Relaxed structures from a DFT study of interstitial H in amorphous InGaZnO4 (cooled at 270 K/ps)

They can include metastable forms and reference structures, such as a clean host or a free molecule. Learned potentials proposed many of the starting structures, and made any amorphous part.

A periodic cell (Ga24HIn24O96Zn24, charge +1), relaxed in HSE06:
169
Lattice="12.9558 0 0 0 12.9558 0 0 0 12.9558" pbc="T T T"
O 4.49 4.469 0.106
Ga 10.111 5.135 0.433
O 9.397 6.811 0.381
Zn 4.583 11.909 0.378
O 10.598 1.421 0.628
Zn 4.453 2.141 0.672
Zn 7.517 3.477 0.826
Ga 5.167 6.094 0.813
Ga 1.93 10.813 0.815
O 6.027 10.62 0.956
O 7.923 12.797 1.076
Zn 12.334 0.128 1.241
O 2.542 1.505 1.235
O 11.696 4.6 1.227
O 3.658 7.077 1.271
O 9.293 3.821 1.396
In 0.417 5.802 1.429
O 9.811 9.748 1.398
O 1.767 4.228 1.492
O 12.219 7.76 1.494
O 0.46 11.432 1.62
O 4.885 0.302 1.722
Zn 9.914 7.861 1.84
O 6.144 2.534 1.878
Ga 10.897 2.88 1.851
In 11.801 10.238 2.023
O 3.259 10.373 1.994
Zn 9.105 11.499 2.044
Ga 6.634 0.684 2.132
O 12.584 1.902 2.089
Ga 1.305 2.577 2.119
O 5.916 5.53 2.415
O 10.89 12.143 2.457
Zn 3.764 8.456 2.588
Ga 6.123 10.325 2.809
H 5.156 5.09 2.85
Zn 3.306 0.688 2.957
O 5.686 8.588 2.95
O 7.819 10.826 3.313
O 0.991 6.31 3.377
O 10.279 7.124 3.507
O 10.398 2.439 3.597
Zn 10.952 0.607 3.696
Ga 5.649 2.986 3.655
O 4.142 4.034 3.82
Zn 6.18 6.959 3.809
In 12.309 7.474 3.816
O 12.438 9.526 3.833
Ga 3.231 10.851 3.821
O 7.176 0.635 3.881
O 1.786 2.124 3.871
Zn 2.739 5.64 3.94
O 5.028 11.359 3.922
O 2.3 12.366 4.104
O 4.575 1.599 4.388
O 3.014 9.127 4.37
O 7.251 3.296 4.481
O 4.368 6.639 4.691
Ga 3.087 2.865 4.991
O 7.588 6.582 4.977
Ga 8.387 11.253 4.969
Ga 8.208 1.721 5.08
O 9.416 12.875 5.135
Zn 11.182 3.149 5.185
In 9.337 7.668 5.276
In 5.585 12.885 5.293
In 1.161 0.552 5.415
O 12.038 0.853 5.413
O 9.39 9.805 5.489
O 2.384 4.557 5.623
Ga 3.989 8.231 5.633
In 8.17 4.695 5.677
Zn 12.323 9.676 5.707
O 11.531 7.749 5.863
O 9.426 2.807 6.09
O 12.205 4.395 6.171
O 7.11 11.571 6.249
O 2.539 1.733 6.39
Zn 4.075 5.575 6.404
O 9.771 5.833 6.419
O 5.348 9.226 6.378
Ga 10.805 12.841 6.408
O 6.931 1.359 6.501
Ga 0.988 4.619 6.84
O 11.406 11.166 6.796
O 4.314 12.343 6.843
Ga 11.566 6.152 6.896
O 3.134 7.224 6.904
O 0.828 9.548 6.971
O 8.435 8.163 7.426
O 0.377 6.274 7.463
Ga 6.61 8.452 7.523
In 9.764 9.866 7.544
O 0.973 12.635 7.494
O 4.842 4.352 7.628
O 7.409 4.575 7.573
In 7.74 12.75 7.796
O 9.812 0.538 7.869
In 1.561 7.941 7.947
In 4.734 10.677 7.946
Zn 10.299 2.502 7.959
In 6.256 2.674 8.019
In 3.024 0.564 8.096
O 5.628 7.048 8.133
Zn 8.812 6.182 8.195
O 1.737 3.772 8.254
In 12.941 10.743 8.387
O 12.158 2.171 8.633
Ga 0.079 0.613 8.846
O 10.719 6.438 8.803
O 11.324 9.327 8.753
O 3.352 9.379 8.818
O 4.36 2.006 8.923
Ga 6.256 5.419 8.867
O 6.377 9.72 8.879
O 8.825 11.181 8.92
O 9.669 3.809 9.172
In 3.548 3.997 9.233
O 6.96 0.926 9.274
O 3.969 12.075 9.536
In 4.209 7.62 9.644
O 11.936 12.26 9.611
O 1.625 1.081 9.784
O 7.706 6.254 9.783
O 2.103 7.16 9.789
In 0.699 3.12 9.947
O 6.49 3.638 9.9
Ga 10.943 7.973 9.882
In 9.937 12.701 9.944
Ga 10.848 4.956 9.976
O 4.742 5.609 10.12
Zn 7.892 9.754 10.057
O 12.611 4.857 10.205
O 0.986 10.546 10.182
In 5.203 0.7 10.457
Ga 0.946 6.081 10.721
In 2.974 10.503 10.654
In 8.403 3.395 10.835
O 2.23 4.483 10.825
O 9.387 8.418 10.782
O 12.368 7.407 10.85
O 10.109 1.536 10.97
Zn 12.678 11.364 11.392
Zn 5.591 4.429 11.485
O 4.183 8.848 11.468
O 9.928 4.872 11.554
O 3.949 1.726 11.81
In 8.044 6.677 11.76
O 9.052 12.138 11.826
O 5.83 12.292 11.839
Zn 11.819 1.695 11.978
O 0.553 2.582 11.951
O 7.613 9.865 11.969
In 1.955 0.95 12.07
O 0.007 0.04 12.32
O 7.738 2.069 12.316
O 7.327 4.735 12.302
Zn 9.682 9.691 12.348
O 11.621 10.095 12.41
O 2.818 11.834 12.445
In 12.809 8.393 12.547
Ga 9.12 0.927 12.603
O 1.295 6.5 12.555
Zn 2.89 7.843 12.649
Ga 7.319 11.604 12.575
Zn 2.559 4.361 12.695
Zn 5.857 9.071 12.662
O 1.661 9.334 12.732
O 6.231 7.205 12.753

A periodic cell (Ga24HIn24O96Zn24, charge -1), relaxed in r2SCAN:
169
Lattice="12.9558 0 0 0 12.9558 0 0 0 12.9558" pbc="T T T"
O 4.527 4.412 0.171
Ga 10.127 5.181 0.438
O 9.41 6.862 0.387
Zn 4.576 11.876 0.423
H 12.362 10.21 0.487
O 10.564 1.398 0.63
Zn 4.427 2.157 0.675
Zn 7.558 3.46 0.733
Ga 5.274 6.009 0.933
Ga 1.908 10.827 0.895
O 6.045 10.585 0.966
O 7.896 12.832 1.076
O 11.704 4.56 1.184
Zn 12.399 0.158 1.284
O 2.541 1.459 1.251
O 3.731 6.991 1.347
O 9.919 9.824 1.281
O 9.294 3.84 1.372
In 0.433 5.756 1.418
O 1.805 4.199 1.534
O 12.198 7.567 1.492
O 4.909 0.312 1.702
O 6.169 2.594 1.804
Ga 10.896 2.879 1.818
Zn 9.994 7.956 1.805
O 0.687 11.686 1.912
O 3.303 10.324 2
Zn 9.125 11.514 1.972
O 12.58 1.931 2.066
Ga 1.325 2.548 2.145
Ga 6.618 0.778 2.175
In 11.951 10.399 2.224
O 6.181 5.411 2.42
O 10.892 12.189 2.482
Zn 3.802 8.397 2.624
Ga 6.174 10.266 2.817
Zn 3.347 0.657 2.977
O 5.739 8.521 2.956
Ga 5.773 3.776 3.247
O 7.891 10.759 3.264
O 1.013 6.253 3.393
O 10.239 7.151 3.482
O 10.383 2.477 3.579
Zn 10.838 0.634 3.736
O 4.023 3.974 3.716
Zn 2.764 5.508 3.83
Zn 6.186 6.842 3.785
In 12.299 7.383 3.806
Ga 3.27 10.812 3.832
O 7.275 0.616 3.866
O 1.737 2.097 3.903
O 12.533 9.447 3.89
O 5.079 11.304 3.912
O 2.374 12.325 4.188
O 4.512 1.506 4.366
O 7.169 3.455 4.442
O 3.043 9.075 4.372
O 4.381 6.566 4.686
Ga 8.421 11.231 4.93
Ga 8.055 1.866 5.02
Ga 3.177 2.757 4.956
O 7.53 6.621 5.098
O 9.488 12.777 5.123
Zn 11.172 3.114 5.198
In 9.329 7.66 5.279
In 5.553 12.898 5.257
In 1.153 0.554 5.391
O 12.019 0.905 5.435
O 9.429 9.779 5.473
O 2.382 4.479 5.607
Ga 4.007 8.153 5.631
In 8.161 4.724 5.778
Zn 12.376 9.577 5.763
O 11.544 7.701 5.858
O 9.365 2.808 6.055
O 12.158 4.362 6.216
O 7.106 11.526 6.185
O 2.515 1.725 6.422
Zn 3.997 5.486 6.37
O 5.336 9.201 6.369
Ga 10.831 12.811 6.41
O 6.895 1.335 6.456
O 9.741 5.881 6.546
Ga 0.983 4.546 6.819
O 11.47 11.138 6.777
O 0.934 9.521 6.946
O 4.33 12.321 6.86
Ga 11.567 6.16 6.995
O 3.188 7.176 6.952
O 0.414 6.231 7.438
O 8.437 8.208 7.459
Ga 6.602 8.444 7.502
In 9.833 9.847 7.534
O 0.97 12.595 7.485
O 4.789 4.34 7.646
O 7.346 4.364 7.599
In 7.744 12.711 7.726
O 9.807 0.525 7.851
Zn 10.291 2.492 7.951
In 6.187 2.593 8.003
In 1.583 7.891 7.973
In 4.703 10.65 7.96
In 2.998 0.519 8.092
O 5.701 7.021 8.181
O 1.703 3.738 8.277
Zn 8.903 6.426 8.331
In 0.049 10.71 8.369
O 12.149 2.149 8.605
O 11.446 9.205 8.623
Ga 0.059 0.588 8.823
Ga 6.253 5.332 8.836
O 4.324 1.955 8.927
O 10.814 6.534 8.877
O 3.343 9.329 8.854
O 6.349 9.7 8.879
O 8.83 11.131 8.899
O 6.946 0.845 9.239
O 9.744 3.82 9.168
In 3.523 3.963 9.262
O 3.938 12.036 9.56
O 11.918 12.221 9.558
In 4.227 7.576 9.673
O 1.595 1.022 9.801
O 7.753 6.016 9.78
O 2.11 7.094 9.815
O 6.394 3.536 9.93
In 9.908 12.652 9.931
In 0.68 3.071 9.983
Ga 10.87 5.03 9.997
Zn 7.875 9.694 10.022
O 4.753 5.581 10.141
Ga 11.041 8.2 10.097
O 0.989 10.496 10.206
O 12.625 4.82 10.267
In 5.201 0.676 10.468
O 9.223 8.28 10.644
In 2.974 10.461 10.711
In 8.375 3.474 10.755
Ga 0.946 6.06 10.794
O 2.236 4.382 10.87
O 10.118 1.475 10.952
O 12.385 7.307 11.032
Zn 12.547 11.274 11.314
O 11.316 9.738 11.421
Zn 5.56 4.388 11.506
O 4.179 8.805 11.522
O 9.913 4.919 11.557
In 8.052 6.681 11.739
O 3.932 1.688 11.816
O 9.025 12.101 11.842
O 5.792 12.232 11.84
O 7.577 9.841 11.948
Zn 11.787 1.583 11.971
O 0.502 2.459 11.98
In 1.939 0.877 12.092
O 7.734 2.074 12.222
O 7.313 4.742 12.267
Zn 9.571 9.702 12.287
O 12.892 12.825 12.342
O 2.809 11.803 12.484
Ga 9.088 0.919 12.583
O 1.481 6.364 12.596
In 12.705 8.524 12.642
Ga 7.291 11.585 12.6
Zn 2.609 4.463 12.743
Zn 2.917 7.798 12.743
Zn 5.849 9.024 12.701
O 6.232 7.167 12.779
O 1.671 9.295 12.832

A periodic cell (Ga24HIn24O96Zn24, charge -1), relaxed in HSE06:
169
Lattice="12.9558 0 0 0 12.9558 0 0 0 12.9558" pbc="T T T"
O 4.517 4.441 0.177
Ga 10.122 5.181 0.441
O 9.391 6.853 0.4
Zn 4.588 11.898 0.414
H 12.323 10.192 0.508
O 10.577 1.41 0.599
Zn 4.431 2.137 0.673
Zn 7.583 3.448 0.708
Ga 5.274 6.036 0.923
Ga 1.913 10.815 0.899
O 6.043 10.599 0.964
O 7.893 12.853 1.067
O 2.553 1.453 1.244
O 11.704 4.555 1.161
Zn 12.426 0.146 1.29
O 3.744 7.026 1.336
O 9.903 9.83 1.297
O 9.303 3.841 1.378
In 0.423 5.737 1.414
O 1.799 4.196 1.532
O 12.183 7.53 1.489
O 4.923 0.323 1.708
O 6.181 2.607 1.797
Ga 10.912 2.872 1.795
Zn 9.958 7.96 1.813
O 0.69 11.66 1.917
O 12.602 1.932 2.019
O 3.298 10.322 2.014
Zn 9.125 11.541 1.975
Ga 1.339 2.541 2.132
Ga 6.631 0.793 2.176
In 11.943 10.412 2.238
O 6.16 5.441 2.417
O 10.903 12.202 2.465
Zn 3.819 8.411 2.636
Ga 6.175 10.285 2.813
Zn 3.348 0.65 2.984
O 5.75 8.543 2.976
Ga 5.761 3.805 3.223
O 7.886 10.785 3.269
O 0.98 6.238 3.386
O 10.225 7.157 3.487
O 10.431 2.478 3.557
O 4.019 3.965 3.725
Zn 10.825 0.629 3.754
Zn 2.74 5.492 3.827
Zn 6.185 6.855 3.795
In 12.278 7.375 3.783
Ga 3.275 10.811 3.839
O 7.281 0.656 3.871
O 1.74 2.079 3.889
O 12.501 9.429 3.882
O 5.079 11.315 3.913
O 2.364 12.312 4.188
O 4.502 1.487 4.383
O 3.055 9.083 4.395
O 7.123 3.51 4.456
O 4.366 6.57 4.686
Ga 3.167 2.739 4.947
Ga 8.422 11.208 4.941
Ga 7.979 1.929 5.026
O 7.534 6.625 5.107
O 9.529 12.705 5.112
Zn 11.129 3.145 5.188
In 9.332 7.642 5.285
In 5.552 12.895 5.264
In 1.157 0.537 5.387
O 12.038 0.85 5.434
O 9.389 9.742 5.505
O 2.362 4.464 5.601
Ga 4.015 8.151 5.642
In 8.137 4.742 5.811
O 11.543 7.675 5.845
Zn 12.382 9.544 5.762
O 9.326 2.824 6.026
O 12.139 4.357 6.228
O 7.115 11.563 6.185
O 2.499 1.715 6.414
Zn 3.968 5.471 6.351
O 5.341 9.19 6.386
Ga 10.848 12.766 6.4
O 6.867 1.355 6.462
O 9.728 5.886 6.559
Ga 0.965 4.53 6.815
O 11.475 11.096 6.785
O 4.324 12.312 6.857
Ga 11.559 6.15 6.996
O 3.217 7.175 6.977
O 0.927 9.483 6.963
O 0.41 6.219 7.423
O 8.434 8.207 7.504
Ga 6.607 8.472 7.532
In 9.838 9.826 7.545
O 0.984 12.571 7.482
O 7.323 4.361 7.617
O 4.78 4.364 7.653
In 7.761 12.738 7.717
O 9.826 0.51 7.833
Zn 10.32 2.455 8.009
In 6.163 2.599 8.012
In 1.583 7.855 7.958
In 4.702 10.654 7.956
In 3.001 0.517 8.076
O 1.701 3.744 8.273
O 5.74 7.064 8.272
Zn 8.906 6.447 8.367
In 0.059 10.685 8.367
O 12.188 2.128 8.603
O 11.437 9.199 8.646
Ga 0.088 0.567 8.819
Ga 6.232 5.339 8.847
O 4.306 1.962 8.915
O 10.821 6.52 8.886
O 3.365 9.332 8.857
O 6.372 9.771 8.858
O 8.85 11.14 8.88
O 6.904 0.843 9.204
O 9.761 3.802 9.192
In 3.516 3.966 9.252
O 11.952 12.195 9.541
O 3.939 12.038 9.55
In 4.199 7.578 9.684
O 1.616 1.014 9.786
O 7.776 5.935 9.815
O 2.086 7.103 9.813
O 6.346 3.545 9.932
In 9.951 12.604 9.915
In 0.694 3.065 9.974
Ga 10.881 5.025 10.012
Zn 7.877 9.731 10.027
O 4.725 5.592 10.136
Ga 11.034 8.199 10.119
O 1.012 10.482 10.191
O 12.631 4.807 10.277
In 5.186 0.668 10.445
O 9.209 8.277 10.646
In 8.322 3.597 10.721
In 2.986 10.471 10.691
Ga 0.938 6.059 10.801
O 10.211 1.401 10.912
O 2.24 4.383 10.856
O 12.368 7.3 11.057
Zn 12.583 11.254 11.307
O 11.315 9.734 11.437
Zn 5.535 4.422 11.511
O 4.159 8.818 11.517
O 9.908 4.946 11.559
O 3.942 1.664 11.813
In 8.049 6.697 11.753
O 9.021 12.116 11.826
O 5.802 12.263 11.836
O 7.58 9.875 11.947
Zn 11.836 1.544 11.973
O 0.542 2.435 11.951
In 1.961 0.864 12.082
O 7.812 2.127 12.159
O 7.286 4.77 12.285
Zn 9.571 9.729 12.304
O 12.942 12.797 12.349
Ga 9.137 0.948 12.505
O 2.819 11.78 12.483
O 1.475 6.35 12.599
Ga 7.296 11.621 12.598
Zn 2.605 4.476 12.738
Zn 2.892 7.813 12.749
In 12.678 8.508 12.669
Zn 5.847 9.049 12.685
O 6.235 7.192 12.767
O 1.628 9.284 12.862

A periodic cell (Ga24HIn24O96Zn24, charge -1), relaxed in r2SCAN:
169
Lattice="12.9558 0 0 0 12.9558 0 0 0 12.9558" pbc="T T T"
O 1.688 9.311 0.002
O 4.536 4.277 0.14
O 9.399 6.803 0.309
Ga 10.12 5.125 0.402
Zn 4.526 11.852 0.51
O 10.538 1.407 0.621
Zn 4.454 2.133 0.671
Zn 7.56 3.477 0.75
Ga 1.877 10.939 0.815
H 4.147 8.884 0.896
Ga 5.185 5.847 1.013
O 6.111 10.622 1.053
O 7.899 12.821 1.089
Zn 12.255 0.148 1.239
O 2.497 1.441 1.24
O 11.693 4.606 1.235
O 9.295 3.837 1.408
In 0.436 5.785 1.396
O 9.736 9.735 1.352
O 1.755 4.172 1.465
O 12.165 7.75 1.463
O 0.389 11.494 1.638
O 4.918 0.387 1.682
O 3.578 6.573 1.662
O 6.234 2.585 1.831
Zn 9.923 7.843 1.79
Ga 10.871 2.871 1.857
O 3.304 10.941 1.93
In 11.757 10.229 1.961
Zn 9.051 11.494 2.029
O 12.538 1.913 2.07
Ga 1.287 2.532 2.139
Ga 6.632 0.776 2.183
O 6.265 5.323 2.409
O 10.829 12.13 2.445
Zn 3.96 8.333 2.496
Ga 6.194 10.278 2.89
Zn 3.327 0.629 2.953
O 5.833 8.516 3.008
Ga 5.801 3.714 3.277
O 1.007 6.284 3.338
O 7.89 10.767 3.362
Zn 2.922 5.597 3.501
O 10.265 7.122 3.474
O 10.336 2.401 3.598
O 4.031 3.947 3.621
Zn 10.835 0.554 3.72
Zn 6.272 6.793 3.73
In 12.327 7.457 3.772
O 12.392 9.528 3.797
Ga 3.273 10.876 3.784
O 7.249 0.604 3.896
O 1.69 2.117 3.901
O 5.086 11.319 3.966
O 3.126 9.084 4.151
O 2.272 12.326 4.171
O 4.469 1.509 4.357
O 7.181 3.396 4.485
O 4.474 6.554 4.611
Ga 3.147 2.794 4.91
Ga 8.12 1.81 5.042
O 7.597 6.607 5.047
Ga 8.402 11.254 5.012
Zn 11.208 3.039 5.188
O 9.449 12.826 5.164
In 9.364 7.676 5.271
In 5.55 12.949 5.272
In 1.139 0.57 5.414
O 11.995 0.898 5.439
O 2.438 4.5 5.548
Ga 4.067 8.171 5.475
O 9.417 9.8 5.531
In 8.204 4.713 5.704
Zn 12.286 9.686 5.672
O 11.554 7.735 5.835
O 9.393 2.802 6.08
O 12.221 4.315 6.147
Zn 4.023 5.512 6.29
O 5.364 9.198 6.308
O 7.082 11.57 6.254
O 2.494 1.759 6.419
O 9.815 5.832 6.437
Ga 10.808 12.825 6.443
O 6.919 1.385 6.508
Ga 1.044 4.556 6.745
O 3.144 7.221 6.742
Ga 11.609 6.108 6.848
O 11.42 11.151 6.824
O 4.296 12.343 6.829
O 0.828 9.547 6.897
O 0.416 6.228 7.367
O 8.436 8.137 7.448
Ga 6.602 8.425 7.484
O 0.947 12.604 7.516
O 4.851 4.375 7.606
O 7.448 4.634 7.612
In 9.769 9.838 7.591
In 1.597 7.916 7.836
In 7.713 12.744 7.802
O 9.798 0.521 7.897
Zn 10.286 2.481 7.933
In 4.706 10.647 7.88
In 6.231 2.683 8.019
In 3.014 0.567 8.084
O 5.598 7.049 8.135
O 1.736 3.782 8.248
Zn 8.824 6.19 8.228
In 0.026 10.703 8.388
O 12.128 2.15 8.643
O 10.721 6.438 8.836
O 11.367 9.291 8.756
O 3.3 9.363 8.756
O 6.354 9.71 8.831
Ga 0.05 0.588 8.861
O 4.359 2.001 8.937
Ga 6.258 5.441 8.877
O 8.786 11.144 8.948
O 9.69 3.81 9.131
In 3.549 4.009 9.221
O 6.955 0.907 9.311
O 3.96 12.057 9.512
O 11.926 12.213 9.626
O 2.114 7.064 9.663
In 4.189 7.607 9.652
O 1.602 1.067 9.79
O 7.684 6.333 9.813
In 0.698 3.113 9.935
O 6.514 3.641 9.886
Ga 10.959 7.964 9.916
Ga 10.88 4.936 9.971
In 9.907 12.632 9.969
O 4.756 5.584 10.149
Zn 7.808 9.707 10.076
O 12.654 4.883 10.169
O 0.959 10.44 10.235
In 5.184 0.656 10.496
In 2.987 10.485 10.644
Ga 1.002 6.082 10.731
In 8.441 3.33 10.804
O 9.404 8.489 10.778
O 2.246 4.46 10.856
O 12.394 7.39 10.879
O 10.041 1.468 10.98
O 4.113 8.784 11.423
Zn 12.679 11.365 11.399
Zn 5.607 4.388 11.492
O 10.039 4.681 11.569
O 3.915 1.736 11.796
In 7.899 6.748 11.817
O 0.491 2.588 11.945
O 9.006 12.002 11.876
O 5.747 12.199 11.887
Zn 11.755 1.709 11.967
O 7.453 9.715 11.972
In 1.919 0.943 12.072
O 7.377 4.722 12.235
O 12.891 0.051 12.309
O 7.692 2.023 12.276
Zn 9.663 9.74 12.32
O 2.751 11.855 12.353
In 12.869 8.414 12.547
O 11.634 10.108 12.455
Ga 9.037 0.844 12.646
O 1.392 6.546 12.563
Ga 7.236 11.484 12.633
Zn 2.593 4.269 12.706
Zn 5.681 8.99 12.831
O 6.067 7.083 12.868
Zn 2.999 7.853 12.95

A periodic cell (Ga24HIn24O96Zn24, charge -1), relaxed in HSE06:
169
Lattice="12.9558 0 0 0 12.9558 0 0 0 12.9558" pbc="T T T"
Zn 2.985 7.855 0.007
O 1.667 9.299 0.043
O 4.523 4.271 0.141
O 9.373 6.784 0.307
Ga 10.115 5.116 0.4
Zn 4.528 11.872 0.518
O 10.55 1.406 0.606
Zn 4.449 2.124 0.671
Zn 7.58 3.455 0.75
Ga 1.882 10.936 0.819
H 4.13 8.922 0.917
Ga 5.172 5.837 1.012
O 6.109 10.636 1.06
O 7.902 12.829 1.084
Zn 12.276 0.151 1.241
O 2.507 1.44 1.23
O 11.69 4.603 1.218
O 9.757 9.748 1.346
O 9.306 3.83 1.41
In 0.427 5.767 1.384
O 12.157 7.71 1.442
O 1.749 4.168 1.454
O 0.397 11.494 1.642
O 4.934 0.404 1.693
O 3.577 6.576 1.659
O 6.25 2.594 1.848
Ga 10.887 2.866 1.841
Zn 9.927 7.85 1.759
O 3.298 10.987 1.941
O 12.558 1.923 2.034
In 11.758 10.259 1.964
Zn 9.055 11.503 2.028
Ga 1.301 2.527 2.129
Ga 6.646 0.786 2.191
O 6.247 5.335 2.411
O 10.835 12.142 2.434
Zn 3.986 8.32 2.511
Ga 6.199 10.289 2.891
Zn 3.323 0.618 2.96
O 5.854 8.528 3.017
Ga 5.8 3.732 3.276
O 0.99 6.277 3.317
O 7.89 10.789 3.366
Zn 2.919 5.59 3.481
O 10.266 7.144 3.454
O 10.371 2.404 3.578
O 4.035 3.94 3.638
Zn 10.806 0.549 3.734
Zn 6.283 6.801 3.736
In 12.322 7.461 3.725
O 12.389 9.522 3.776
Ga 3.28 10.874 3.787
O 7.254 0.641 3.912
O 1.7 2.094 3.887
O 5.09 11.322 3.972
O 3.142 9.088 4.158
O 2.272 12.309 4.198
O 4.46 1.489 4.378
O 7.154 3.449 4.517
O 4.476 6.563 4.61
Ga 3.14 2.776 4.907
O 7.628 6.612 5.032
Ga 8.412 11.241 5.019
Ga 8.058 1.868 5.064
Zn 11.201 3.033 5.178
In 9.382 7.674 5.249
O 9.484 12.776 5.156
In 5.549 12.941 5.281
In 1.138 0.556 5.415
O 12.005 0.877 5.448
O 2.432 4.479 5.549
Ga 4.068 8.17 5.484
O 9.395 9.774 5.552
In 8.204 4.741 5.738
Zn 12.311 9.662 5.663
O 11.579 7.716 5.787
O 9.377 2.816 6.066
O 12.223 4.316 6.123
O 7.096 11.607 6.245
Zn 4.012 5.498 6.271
O 5.35 9.196 6.331
O 2.478 1.745 6.417
O 9.825 5.859 6.437
Ga 10.82 12.797 6.438
O 6.902 1.413 6.53
Ga 1.038 4.547 6.737
O 3.148 7.213 6.743
Ga 11.62 6.1 6.796
O 11.427 11.125 6.819
O 0.835 9.525 6.91
O 4.315 12.348 6.852
O 0.406 6.216 7.359
O 8.419 8.152 7.478
Ga 6.591 8.451 7.516
O 0.95 12.587 7.514
O 4.856 4.382 7.611
O 7.456 4.696 7.633
In 9.771 9.828 7.598
In 1.596 7.89 7.823
In 7.718 12.757 7.8
O 9.802 0.51 7.882
In 4.693 10.648 7.892
Zn 10.289 2.46 7.952
In 6.202 2.685 8.04
In 3.012 0.569 8.078
O 1.727 3.787 8.243
Zn 8.812 6.245 8.247
O 5.6 7.085 8.199
In 0.029 10.688 8.381
O 12.143 2.133 8.64
O 11.377 9.269 8.729
O 3.312 9.358 8.768
O 6.366 9.771 8.82
Ga 0.065 0.575 8.857
O 4.338 2.011 8.939
Ga 6.257 5.459 8.899
O 10.692 6.44 8.875
O 8.802 11.157 8.93
O 9.695 3.777 9.157
In 3.536 4.016 9.203
O 6.909 0.892 9.289
O 3.942 12.056 9.514
O 11.937 12.2 9.614
O 2.096 7.058 9.651
In 4.159 7.597 9.672
O 1.609 1.068 9.774
In 0.692 3.115 9.92
O 6.521 3.646 9.879
O 7.674 6.345 9.858
Ga 10.961 7.974 9.923
Ga 10.865 4.937 9.979
In 9.928 12.607 9.956
O 4.738 5.571 10.146
Zn 7.812 9.72 10.082
O 12.639 4.875 10.181
O 0.971 10.441 10.217
In 5.162 0.635 10.484
In 2.984 10.483 10.637
Ga 0.986 6.081 10.729
In 8.43 3.35 10.809
O 2.238 4.46 10.836
O 9.431 8.559 10.776
O 12.396 7.403 10.886
O 10.064 1.414 10.971
O 4.084 8.78 11.426
Zn 12.703 11.357 11.395
Zn 5.591 4.38 11.488
O 10.022 4.674 11.572
O 3.918 1.712 11.792
O 0.507 2.567 11.911
In 7.864 6.722 11.852
O 9.009 11.977 11.876
O 5.748 12.219 11.894
Zn 11.773 1.68 11.961
O 7.418 9.723 11.969
In 1.929 0.938 12.058
O 7.353 4.706 12.246
O 12.924 0.039 12.31
O 7.735 2.026 12.262
Zn 9.686 9.797 12.31
O 2.747 11.837 12.347
O 11.667 10.113 12.472
Ga 9.06 0.831 12.626
O 1.382 6.529 12.56
In 12.864 8.406 12.559
Ga 7.224 11.485 12.635
Zn 2.584 4.277 12.689
Zn 5.675 8.992 12.83
O 6.045 7.077 12.873
